Relaxed point defects in MgMo2O7 (P21/c)

Each is one defect in a periodic cell, named by the atoms that it adds and removes. Nearby atoms may have rearranged, and its site needn't be the most stable one. Unless it was free, the lattice is the bulk crystal's, which may come from another functional.

One interstitial Li atom (LiMg8Mo16O56, atomic moments summing to 0.9 μB), loosely relaxed in r2SCAN:
81
Lattice="8.1413 -5.7057 0.0191 8.1413 5.7057 0.0191 1.7475 0 13.6426" pbc="T T T"
O 8.934 -3.58 0.917
O 8.777 2.095 0.904
O 6.126 -0.608 0.973
O 6.039 -3.546 1.139
Mg 7.524 -2.107 1.23
Mg 7.389 3.578 1.24
O 13.977 -0.701 1.255
O 5.765 2.242 1.284
O 8.845 4.994 1.342
O 9.022 -0.723 1.403
O 3.404 0.65 1.556
O 11.544 0.869 1.587
Li 12.674 -2.095 1.666
Mo 1.536 0.747 1.79
Mo 9.664 0.836 1.815
Mo 5.254 0.625 1.886
Mo 13.377 0.846 1.933
O 7.465 -2.211 3.269
O 11.862 -1.87 3.347
O 7.453 3.469 3.273
O 9.405 -4.675 3.469
O 3.715 -1.924 3.45
O 9.37 1.072 3.474
O 5.592 0.609 3.588
O 13.701 0.839 3.629
Mo 7.841 -2.14 4.953
Mo 11.55 -2.086 5.04
Mo 7.817 3.566 4.958
Mo 11.533 3.61 5.128
O 9.696 -2.113 5.266
O 9.649 3.607 5.317
O 4.146 2.136 5.485
O 7.167 -0.689 5.591
O 15.248 -0.688 5.58
Mg 5.658 0.71 5.599
Mg 13.791 0.752 5.642
O 12.251 2.113 5.608
O 7.061 -3.465 5.791
O 7.033 2.234 5.783
O 4.232 -0.756 5.939
O 12.354 -0.763 5.909
O 5.668 0.764 7.702
O 13.804 0.756 7.729
O 10.981 -2.212 7.914
O 11.001 3.501 7.903
O 5.766 -2.119 8.131
O 13.882 -2.099 8.101
Mg 4.263 -0.714 8.061
Mg 12.371 -0.713 8.055
O 2.781 0.708 8.09
O 10.898 0.71 8.095
O 8.377 2.168 8.316
O 8.38 -3.589 8.368
Mo 6.497 2.116 8.528
Mo 6.5 -3.621 8.568
Mo 10.212 -3.555 8.732
Mo 10.2 2.167 8.703
O 4.337 -0.68 10.086
O 12.451 -0.671 10.086
O 14.335 1.848 10.239
O 6.217 1.916 10.187
O 8.651 4.78 10.234
O 8.566 -1.008 10.3
O 10.554 -3.465 10.422
O 10.504 2.252 10.4
Mo 4.635 -0.736 11.788
Mo 12.786 -0.68 11.78
Mo 16.486 -0.706 11.91
Mo 8.337 -0.753 11.963
O 6.452 -0.75 12.182
O 14.616 -0.629 12.168
O 9.048 0.784 12.316
O 9.101 -4.934 12.365
Mg 10.549 2.155 12.437
O 12.051 3.537 12.443
Mg 10.646 -3.55 12.459
O 12.172 -2.144 12.46
O 3.851 0.626 12.55
O 11.949 0.642 12.554
O 9.269 -2.047 12.77
O 9.117 3.656 12.776

One interstitial Li atom (LiMg16Mo32O112, charge +1), loosely relaxed in r2SCAN:
161
Lattice="8.1413 -11.4114 0.0191 -8.1413 -11.4114 -0.0191 6.3938 0 -13.6234" pbc="T T T"
O 7.116 -20.718 -12.779
O 7.115 -15.026 -12.795
O 7.119 -9.316 -12.764
O 7.127 -3.605 -12.738
O 4.311 -12.031 -12.565
Mg 5.697 -19.268 -12.47
O 7.209 -17.854 -12.473
O 4.313 -17.729 -12.533
Mg 5.709 -13.506 -12.468
O 12.458 -12.032 -12.543
O 4.324 -6.325 -12.545
O 4.237 -14.961 -12.391
O 7.227 -12.153 -12.376
O 4.22 -9.238 -12.38
O 12.358 -9.238 -12.36
Mg 5.72 -7.835 -12.411
O 4.224 -3.542 -12.372
Mg 5.714 -2.116 -12.411
O -0.927 -12.131 -12.344
O 7.227 -6.43 -12.314
O 1.687 -10.674 -12.161
O 9.809 -16.396 -12.138
O 9.83 -10.688 -12.147
O 1.716 -16.374 -12.046
Mo 7.945 -16.374 -12.003
Mo 7.953 -10.651 -11.924
Mo -0.188 -10.625 -11.931
Mo 7.953 -4.926 -11.874
Mo 3.512 -10.689 -11.775
Mo 11.653 -10.694 -11.757
Mo 3.511 -4.988 -11.77
Mo 3.541 -16.391 -11.737
O 5.878 -19.261 -10.426
O 5.851 -13.561 -10.424
O 5.787 -7.903 -10.387
O 5.779 -2.181 -10.386
O 7.554 -16.203 -10.324
O -0.477 -10.369 -10.278
O 7.653 -10.445 -10.265
O 1.909 -13.255 -10.214
O 10.094 -13.288 -10.19
O 1.847 -7.554 -10.189
O 10.105 -7.534 -10.169
O 7.625 -4.691 -10.229
O 3.815 -10.77 -10.077
O 11.948 -10.768 -10.058
O 3.794 -5.064 -10.073
O 4.011 -16.444 -10.041
Li 5.917 -16.351 -9.45
Mo 6.096 -19.265 -8.713
Mo -2.065 -13.527 -8.708
Mo 6.104 -13.494 -8.717
Mo 6.084 -7.832 -8.69
Mo 1.63 -13.484 -8.557
Mo 1.647 -19.209 -8.542
Mo 9.8 -13.505 -8.536
Mo 1.626 -7.797 -8.527
O -0.238 -13.532 -8.318
O 7.911 -13.488 -8.315
O -0.26 -7.895 -8.264
O 7.915 -7.821 -8.31
O 2.353 -20.732 -8.136
O 5.452 -17.734 -8.15
O 2.378 -14.993 -8.14
O 5.375 -14.969 -8.076
O -2.751 -12.069 -8.094
O 5.32 -12.12 -8.051
O 2.397 -9.288 -8.13
O 5.374 -6.386 -8.077
O 2.353 -3.615 -8.13
Mg 3.872 -22.108 -8.05
O 5.211 -20.56 -7.975
Mg 3.8 -16.386 -7.958
Mg 3.879 -10.668 -8.049
Mg 3.891 -4.979 -8.041
O 5.282 -9.179 -7.913
O 5.256 -3.451 -7.912
O 2.501 -17.899 -7.671
O 2.469 -12.155 -7.716
O 10.654 -12.196 -7.683
O 2.466 -6.461 -7.703
O -4.22 -10.628 -5.956
O 3.937 -16.341 -5.907
O 3.916 -10.638 -5.944
O 3.912 -4.929 -5.94
O 1.125 -19.352 -5.755
O 1.133 -13.637 -5.778
O 1.122 -7.927 -5.76
O 1.121 -2.233 -5.749
Mg 2.506 -17.849 -5.566
O 1.033 -16.429 -5.604
Mg 2.51 -12.121 -5.603
O 1.014 -10.715 -5.589
O 9.16 -10.733 -5.568
Mg 2.511 -6.417 -5.584
O 1.004 -5.017 -5.577
Mg 2.517 -0.719 -5.586
O 4.032 -19.214 -5.504
O 4.031 -13.522 -5.529
O 4.014 -7.808 -5.512
O 4.025 -2.102 -5.511
O -1.5 -14.984 -5.385
O -1.52 -9.273 -5.384
O 6.616 -14.98 -5.337
O 6.63 -9.283 -5.346
Mo -3.385 -9.31 -5.088
Mo 4.756 -9.312 -5.092
Mo 4.768 -3.607 -5.098
Mo 0.324 -14.978 -4.999
Mo 4.758 -15.007 -5.04
Mo 0.307 -9.267 -4.979
Mo 8.456 -9.282 -4.958
Mo 0.31 -3.565 -4.959
O 2.588 -17.73 -3.552
O 2.592 -12.055 -3.583
O -5.561 -12.046 -3.588
O 2.574 -6.317 -3.56
O -1.276 -18.115 -3.457
O -3.63 -15.251 -3.457
O 4.462 -15.201 -3.38
O 6.852 -12.451 -3.389
O -1.282 -12.396 -3.437
O -3.661 -9.538 -3.43
O 4.485 -9.545 -3.435
O -1.288 -6.701 -3.402
O 0.618 -20.618 -3.281
O 0.623 -14.906 -3.301
O 0.595 -9.201 -3.28
O 0.618 -3.503 -3.264
Mo 2.886 -17.813 -1.854
Mo -5.256 -12.118 -1.891
Mo 2.887 -12.123 -1.883
Mo 2.888 -6.407 -1.866
Mo -1.555 -17.884 -1.8
Mo -1.558 -12.169 -1.779
Mo 6.583 -12.195 -1.733
Mo -1.556 -6.467 -1.743
O -3.426 -12.127 -1.517
O 4.71 -12.137 -1.485
O -3.432 -6.416 -1.484
O 4.722 -6.429 -1.498
O -0.805 -16.39 -1.358
Mg 0.689 -20.7 -1.262
O 2.171 -19.261 -1.258
Mg 0.685 -14.974 -1.294
O -5.96 -13.567 -1.277
O 2.172 -13.568 -1.273
O -0.815 -10.672 -1.342
O 7.332 -10.691 -1.323
Mg 0.69 -9.279 -1.252
O 2.175 -7.857 -1.268
O -0.803 -4.97 -1.318
Mg 0.703 -3.574 -1.231
O 2.087 -16.471 -1.053
O -6.053 -10.776 -1.105
O 2.086 -10.777 -1.105
O 2.107 -5.068 -1.052
O -0.738 -19.217 -0.937
O -0.727 -13.506 -0.928
O -0.719 -7.794 -0.895
O -0.718 -2.103 -0.89

One interstitial C atom (CMg8Mo16O56, charge +2, atomic moments summing to 1.8 μB), loosely relaxed in r2SCAN:
81
Lattice="8.1413 -5.7057 0.0191 8.1413 5.7057 0.0191 1.7475 0 13.6426" pbc="T T T"
O 9.114 -3.696 0.881
O 14.14 -0.473 1
O 11.797 1.347 1.099
O 8.762 2.05 1.073
O 6.52 -0.513 1.218
Mo 10 0.899 1.195
O 5.888 2.233 1.219
Mg 7.83 -2.128 1.347
O 3.603 0.411 1.306
Mg 7.311 3.688 1.278
O 8.962 4.88 1.285
O 6.322 -3.404 1.368
O 9.756 -1.044 1.714
Mo 1.739 0.594 1.662
Mo 5.378 0.692 1.818
Mo 13.5 0.954 1.802
C 10.3 -0.824 2.94
O 10.341 0.453 3.175
O 9.694 -4.875 3.339
O 7.387 3.516 3.274
O 7.787 -2.117 3.357
O 3.459 -1.866 3.441
O 5.468 0.749 3.534
O 13.513 0.697 3.506
O 10.8 -1.734 3.621
Mo 7.639 3.626 4.986
Mo 7.65 -2.042 5.095
Mo 11.341 3.618 5.122
O 3.743 2.018 5.36
O 9.457 3.493 5.372
O 6.84 -0.591 5.547
O 12.107 2.125 5.531
O 15.158 -0.572 5.552
Mg 5.39 0.782 5.573
Mg 13.618 0.769 5.589
Mo 11.213 -2.145 5.656
O 6.819 -3.435 5.754
O 9.308 -1.953 5.849
O 6.731 2.35 5.774
O 4.032 -0.75 5.95
O 12.286 -0.748 5.99
O 11.129 -2.355 7.742
O 5.448 0.84 7.695
O 13.752 0.795 7.747
O 10.953 3.4 7.875
O 5.784 -2.084 8.095
Mg 4.206 -0.791 8.05
Mg 12.423 -0.688 8.116
O 10.832 0.587 8.066
O 2.645 0.586 8.2
O 8.302 2.059 8.209
O 13.883 -2.072 8.347
O 8.391 -3.583 8.391
Mo 6.479 -3.593 8.554
Mo 6.436 2.058 8.557
Mo 10.119 2.059 8.619
Mo 10.201 -3.596 8.714
O 4.431 -0.837 10.099
O 12.314 -0.567 10.193
O 6.278 1.707 10.206
O 14.299 1.917 10.228
O 10.411 2.154 10.321
O 8.609 4.726 10.298
O 10.592 -3.417 10.378
O 8.691 -1.09 10.363
Mo 4.717 -0.902 11.795
Mo 12.763 -0.726 11.835
Mo 8.423 -0.821 12.01
Mo 16.471 -0.697 11.956
O 14.557 -0.603 12.115
O 9.099 -4.902 12.308
O 6.545 -0.927 12.261
Mg 10.423 2.212 12.269
Mg 10.705 -3.651 12.434
O 12.274 -2.269 12.366
O 9.039 0.765 12.357
O 12.075 3.372 12.427
O 3.889 0.468 12.495
O 9.141 3.67 12.806
O 9.464 -2.01 12.873
O 11.831 0.498 12.87

One interstitial C atom (CMg8Mo16O56, charge +4), loosely relaxed in r2SCAN:
81
Lattice="8.1413 -5.7057 0.0191 8.1413 5.7057 0.0191 1.7475 0 13.6426" pbc="T T T"
O 3.729 -0.101 0.733
O 8.812 -3.685 0.845
O 8.749 1.997 0.872
O 6.002 -3.8 1.207
Mg 7.468 -2.123 1.198
O 6.308 -0.252 1.245
Mo 1.922 0.808 1.168
O 14.204 -0.997 1.32
O 9.061 -0.852 1.332
Mg 7.906 3.716 1.298
O 5.481 2.557 1.373
C 13.301 -1.937 1.721
O 11.525 1.009 1.651
O 1.064 -0.563 1.784
Mo 4.991 0.675 1.83
Mo 9.624 0.718 1.77
Mo 13.264 0.675 2.001
O 12.322 -1.513 2.31
O 2.932 1.55 2.386
O 7.349 -2.299 3.192
O 7.494 3.384 3.238
O 9.242 0.908 3.4
O 5.087 0.448 3.515
O 3.56 -2.027 3.561
O 13.619 0.813 3.648
Mo 7.752 -2.072 4.848
O 9.67 -1.969 5.05
Mo 7.728 3.493 4.959
Mo 11.421 3.526 5.236
O 7.001 -0.646 5.426
O 3.937 2.181 5.444
O 9.522 3.413 5.419
O 15.207 -0.699 5.503
Mg 5.458 0.668 5.581
Mg 13.837 0.796 5.7
O 12.262 2.086 5.71
O 6.798 2.219 5.721
O 7.117 -3.406 5.764
O 12.292 -0.755 5.755
Mo 11.259 -2.111 5.921
O 4.07 -0.766 6.004
O 5.499 0.795 7.705
O 10.885 -2.156 7.763
O 13.776 0.811 7.781
O 10.903 3.492 7.937
O 13.676 -2.081 8.033
Mg 4.166 -0.736 8.106
O 10.832 0.691 8.13
O 2.613 0.766 8.134
O 5.719 -2.071 8.305
O 8.25 2.141 8.325
Mg 12.417 -0.534 8.357
Mo 6.358 2.153 8.497
O 8.309 -3.646 8.592
Mo 6.396 -3.597 8.73
Mo 10.089 2.154 8.717
Mo 10.099 -3.53 8.829
O 8.908 -1.283 10.107
O 6.061 1.974 10.149
O 4.159 -0.59 10.23
O 8.519 4.568 10.25
O 12.458 -0.711 10.284
O 10.66 -3.495 10.431
O 14.146 1.82 10.364
O 10.464 2.257 10.395
Mo 8.404 -0.85 11.685
O 6.526 -0.773 11.79
Mo 16.487 -0.824 11.921
Mo 4.67 -0.708 11.854
Mo 12.803 -0.785 11.973
O 9.093 0.669 12.106
O 9.015 -4.961 12.204
Mg 10.48 -3.554 12.428
O 14.642 -0.828 12.383
Mg 10.602 2.071 12.399
O 12.189 3.524 12.462
O 12.06 -2.221 12.57
O 12.013 0.572 12.745
O 9.081 -2.086 12.779
O 3.748 0.632 12.754
O 9.335 3.707 12.838

One interstitial C atom (CMg8Mo16O56, charge -2), loosely relaxed in r2SCAN:
81
Lattice="8.1413 -5.7057 0.0191 8.1413 5.7057 0.0191 1.7475 0 13.6426" pbc="T T T"
O 8.771 -3.565 0.761
O 6.128 -0.642 0.949
O 8.871 2.064 0.913
O 14.17 -0.605 1.077
O 5.91 -3.518 1.204
O 5.985 2.199 1.193
Mg 7.483 -2.164 1.28
Mg 7.451 3.598 1.265
O 8.905 4.882 1.414
O 8.965 -0.724 1.465
O 3.578 0.683 1.517
O 11.569 0.74 1.535
Mo 1.579 0.764 1.601
Mo 5.339 0.705 1.813
Mo 9.709 0.79 1.835
Mo 13.409 0.739 1.892
C 9.43 -4.471 3.344
O 7.415 -2.272 3.329
O 7.418 3.417 3.31
O 3.714 -1.997 3.388
O 11.712 -1.747 3.428
O 5.697 0.592 3.52
O 9.452 1.109 3.485
O 13.758 0.695 3.59
O 9.085 -4.1 4.504
Mo 7.874 -2.287 5
Mo 7.817 3.526 4.979
Mo 11.5 -2.054 5.089
Mo 11.533 3.556 5.061
O 9.66 3.555 5.311
O 4.109 2.115 5.43
O 9.692 -1.832 5.49
Mg 5.663 0.66 5.515
O 7.175 -0.781 5.57
O 15.278 -0.718 5.613
Mg 13.803 0.712 5.612
O 12.233 2.055 5.564
O 7.039 2.194 5.832
O 4.223 -0.813 5.896
O 6.943 -3.458 5.989
O 12.438 -0.784 5.954
O 5.627 0.744 7.658
O 13.81 0.741 7.732
O 11.103 -2.259 7.946
Mg 4.23 -0.735 8.018
Mg 12.442 -0.738 8.027
O 2.743 0.649 8.039
O 10.99 3.457 7.951
O 5.722 -2.1 8.141
O 13.956 -2.123 8.131
O 10.934 0.66 8.085
O 8.442 -3.489 8.275
O 8.401 2.059 8.303
Mo 6.545 -3.591 8.439
Mo 6.517 2.049 8.486
Mo 10.241 -3.581 8.686
Mo 10.214 2.092 8.718
O 4.296 -0.635 10.065
O 12.5 -0.641 10.055
O 6.244 1.812 10.145
O 14.519 1.848 10.13
O 8.582 4.589 10.216
O 8.539 -0.881 10.274
O 10.521 -3.541 10.391
O 10.518 2.149 10.419
Mo 4.608 -0.732 11.769
Mo 12.775 -0.743 11.758
Mo 16.466 -0.81 11.891
Mo 8.308 -0.705 11.952
O 6.421 -0.689 12.15
O 9.025 -4.979 12.211
O 14.594 -0.773 12.156
O 12.078 -2.207 12.326
Mg 10.539 -3.59 12.437
O 9.071 0.793 12.371
O 12.098 3.484 12.378
Mg 10.596 2.118 12.464
O 3.779 0.571 12.59
O 11.971 0.588 12.554
O 9.176 -2.058 12.688
O 9.2 3.628 12.757

One interstitial C atom (CMg8Mo16O56, charge -1, atomic moments summing to 0.8 μB), loosely relaxed in r2SCAN:
81
Lattice="8.1413 -5.7057 0.0191 8.1413 5.7057 0.0191 1.7475 0 13.6426" pbc="T T T"
O 8.831 -3.542 0.777
O 8.865 2.053 0.902
O 6.137 -0.636 0.958
O 14.204 -0.598 1.098
O 5.951 -3.516 1.229
Mg 7.497 -2.14 1.247
O 5.98 2.201 1.206
Mg 7.448 3.576 1.243
O 8.977 4.823 1.352
O 8.993 -0.729 1.456
Mo 1.586 0.71 1.484
O 3.577 0.684 1.466
O 11.591 0.751 1.521
Mo 5.332 0.705 1.808
Mo 9.726 0.791 1.817
Mo 13.423 0.745 1.897
C 9.427 -4.631 3.31
O 7.484 -2.247 3.316
O 7.451 3.459 3.291
O 3.707 -1.986 3.415
O 11.727 -1.745 3.448
O 5.647 0.596 3.523
O 9.466 1.102 3.468
O 13.752 0.69 3.596
O 9.161 -4.301 4.463
Mo 7.842 -2.181 5.003
Mo 7.813 3.536 4.971
Mo 11.501 -2.041 5.103
Mo 11.526 3.559 5.087
O 9.649 3.553 5.323
O 4.087 2.126 5.434
O 9.658 -1.894 5.45
Mg 5.598 0.704 5.522
O 7.118 -0.718 5.564
O 15.278 -0.711 5.613
Mg 13.806 0.726 5.618
O 12.241 2.063 5.58
O 7.01 2.205 5.786
O 6.965 -3.429 5.894
O 4.206 -0.801 5.913
O 12.423 -0.771 5.962
O 5.618 0.757 7.665
O 13.829 0.758 7.736
O 11.083 -2.252 7.924
O 10.99 3.454 7.946
Mg 4.229 -0.734 8.039
O 2.74 0.658 8.044
O 13.954 -2.118 8.135
Mg 12.446 -0.732 8.052
O 10.932 0.657 8.087
O 5.733 -2.099 8.167
O 8.417 -3.501 8.281
O 8.39 2.055 8.298
Mo 6.536 -3.593 8.509
Mo 6.509 2.055 8.506
Mo 10.23 -3.575 8.681
Mo 10.207 2.092 8.712
O 4.271 -0.615 10.095
O 12.513 -0.636 10.066
O 6.231 1.821 10.163
O 14.476 1.848 10.191
O 8.585 4.64 10.219
O 8.526 -0.91 10.284
O 10.519 -3.524 10.383
O 10.508 2.155 10.411
Mo 4.596 -0.738 11.79
Mo 12.786 -0.744 11.768
Mo 16.472 -0.79 11.897
Mo 8.298 -0.717 11.958
O 9.044 -4.968 12.245
O 14.604 -0.755 12.177
O 6.405 -0.699 12.16
O 12.098 -2.221 12.321
Mg 10.549 -3.572 12.421
O 9.051 0.788 12.359
Mg 10.587 2.104 12.45
O 12.106 3.467 12.375
O 11.958 0.572 12.564
O 9.184 -2.057 12.707
O 3.754 0.547 12.653
O 9.203 3.63 12.746

One interstitial C atom (CMg8Mo16O56, charge +1, atomic moments summing to 0.9 μB), loosely relaxed in r2SCAN:
81
Lattice="8.1413 -5.7057 0.0191 8.1413 5.7057 0.0191 1.7475 0 13.6426" pbc="T T T"
O 8.883 -3.531 0.813
O 8.893 2.094 0.882
O 6.117 -0.607 1.039
O 14.271 -0.584 1.111
Mo 1.646 0.677 1.093
Mg 7.476 -2.089 1.24
Mg 7.453 3.555 1.248
O 5.997 -3.504 1.271
O 8.997 -0.725 1.326
O 3.533 0.745 1.339
O 6.009 2.195 1.297
O 9.061 4.838 1.253
O 11.62 0.737 1.518
Mo 5.305 0.721 1.844
Mo 9.74 0.779 1.75
Mo 13.447 0.744 1.903
C 9.502 -4.903 3.273
O 7.615 -2.257 3.273
O 7.61 3.589 3.269
O 9.441 1.024 3.401
O 3.543 -1.922 3.466
O 11.7 -1.811 3.51
O 5.486 0.592 3.558
O 13.767 0.664 3.599
O 9.421 -4.988 4.411
Mo 7.798 -2.089 4.991
Mo 7.805 3.545 4.99
Mo 11.492 -2.057 5.174
Mo 11.481 3.543 5.152
O 9.608 -2.083 5.424
O 9.612 3.481 5.444
O 7.057 -0.64 5.541
O 4.035 2.095 5.494
O 15.283 -0.698 5.643
Mg 5.539 0.72 5.587
Mg 13.799 0.718 5.639
O 12.266 2.061 5.559
O 6.924 2.217 5.691
O 7.005 -3.441 5.77
O 4.174 -0.803 5.941
O 12.419 -0.772 5.993
O 5.614 0.747 7.704
O 11.03 -2.243 7.844
O 13.822 0.768 7.758
O 10.983 3.441 7.936
Mg 4.21 -0.746 8.024
O 2.72 0.665 8.013
Mg 12.424 -0.729 8.082
O 10.894 0.652 8.1
O 5.723 -2.106 8.22
O 8.375 -3.522 8.303
O 13.898 -2.155 8.252
O 8.346 2.076 8.335
Mo 6.504 -3.607 8.59
Mo 10.205 -3.568 8.637
Mo 6.476 2.025 8.603
Mo 10.18 2.095 8.714
O 4.24 -0.579 10.092
O 12.489 -0.607 10.098
O 10.54 -3.494 10.331
O 8.603 -0.882 10.256
O 6.201 1.723 10.255
O 14.421 1.836 10.27
O 8.638 4.754 10.281
O 10.495 2.177 10.411
Mo 4.616 -0.692 11.756
Mo 12.798 -0.698 11.789
Mo 8.317 -0.691 11.914
Mo 16.5 -0.719 11.954
O 6.409 -0.712 12.123
O 14.625 -0.708 12.186
Mg 10.527 -3.454 12.303
O 9.099 -4.91 12.353
O 12.097 -2.171 12.362
O 9.023 0.813 12.366
Mg 10.579 2.126 12.431
O 12.11 3.548 12.358
O 11.976 0.629 12.577
O 9.174 -2.018 12.731
O 3.751 0.618 12.709
O 9.227 3.671 12.778

One interstitial C atom (CMg8Mo16O56, charge +3, atomic moments summing to 0.9 μB), loosely relaxed in r2SCAN:
81
Lattice="8.1413 -5.7057 0.0191 8.1413 5.7057 0.0191 1.7475 0 13.6426" pbc="T T T"
O 8.45 2.116 0.721
O 8.846 -3.505 0.799
O 6.108 -0.454 1.044
Mg 7.577 -1.907 1.092
Mg 7.237 3.608 1.152
O 8.602 5.117 1.237
O 5.941 -3.39 1.265
O 5.658 2.327 1.317
O 9.103 -0.618 1.428
O 3.302 0.536 1.5
O 11.303 1.517 1.495
Mo 1.412 0.808 1.627
Mo 9.491 1.053 1.678
Mo 5.131 0.76 1.84
O 12.963 -0.502 1.968
Mo 12.977 1.581 2.304
O 7.561 -2.234 3.114
C 12.924 -0.736 3.234
O 7.419 3.63 3.182
O 9.267 -4.586 3.292
O 9.116 1.387 3.313
O 5.435 0.604 3.539
O 12.37 2.962 3.567
O 12.4 -1.764 3.744
O 13.372 0.318 3.937
Mo 8.032 -2.285 4.762
Mo 8.027 3.401 4.788
O 9.942 -2.155 5.052
O 9.93 3.361 5.072
Mo 11.773 3.236 5.278
O 7.247 -3.64 5.53
O 7.351 -0.879 5.477
Mg 5.873 0.525 5.513
O 7.188 2.072 5.53
Mo 11.683 -2.223 5.649
O 4.258 1.951 5.587
O 15.598 -0.909 5.655
O 4.459 -1.031 5.829
Mg 14.159 0.515 5.89
O 12.424 1.814 5.965
O 12.726 -0.938 6.208
O 11.078 -2.307 7.557
O 5.774 0.624 7.611
O 11.069 3.41 7.623
O 2.864 0.621 8.027
O 14.081 0.652 7.95
Mg 4.375 -0.84 8.071
O 11.022 0.631 8.141
O 5.846 -2.246 8.242
O 8.45 2.053 8.213
Mg 12.596 -0.717 8.314
O 8.527 -3.657 8.389
O 13.863 -2.325 8.363
Mo 10.333 -3.626 8.621
Mo 6.593 1.896 8.58
Mo 10.273 2.126 8.579
Mo 6.659 -3.663 8.793
O 8.382 -1.202 10.108
O 4.271 -0.698 10.068
O 8.292 4.819 10.121
O 6.405 1.468 10.2
O 10.547 2.401 10.25
O 10.78 -3.394 10.252
O 12.461 -0.538 10.251
O 14.499 1.864 10.464
Mo 8.218 -0.774 11.746
Mo 4.552 -0.727 11.778
Mo 16.327 -0.569 11.804
Mo 12.712 -0.564 11.963
O 8.931 0.791 11.965
O 9.064 -4.817 12.12
O 6.381 -0.822 12.182
Mg 10.61 -3.486 12.349
Mg 10.361 2.224 12.291
O 14.538 -0.445 12.378
O 11.895 3.592 12.438
O 12.085 -2.065 12.522
O 3.798 0.667 12.526
O 9.191 -1.962 12.672
O 11.788 0.732 12.692
O 8.932 3.796 12.706
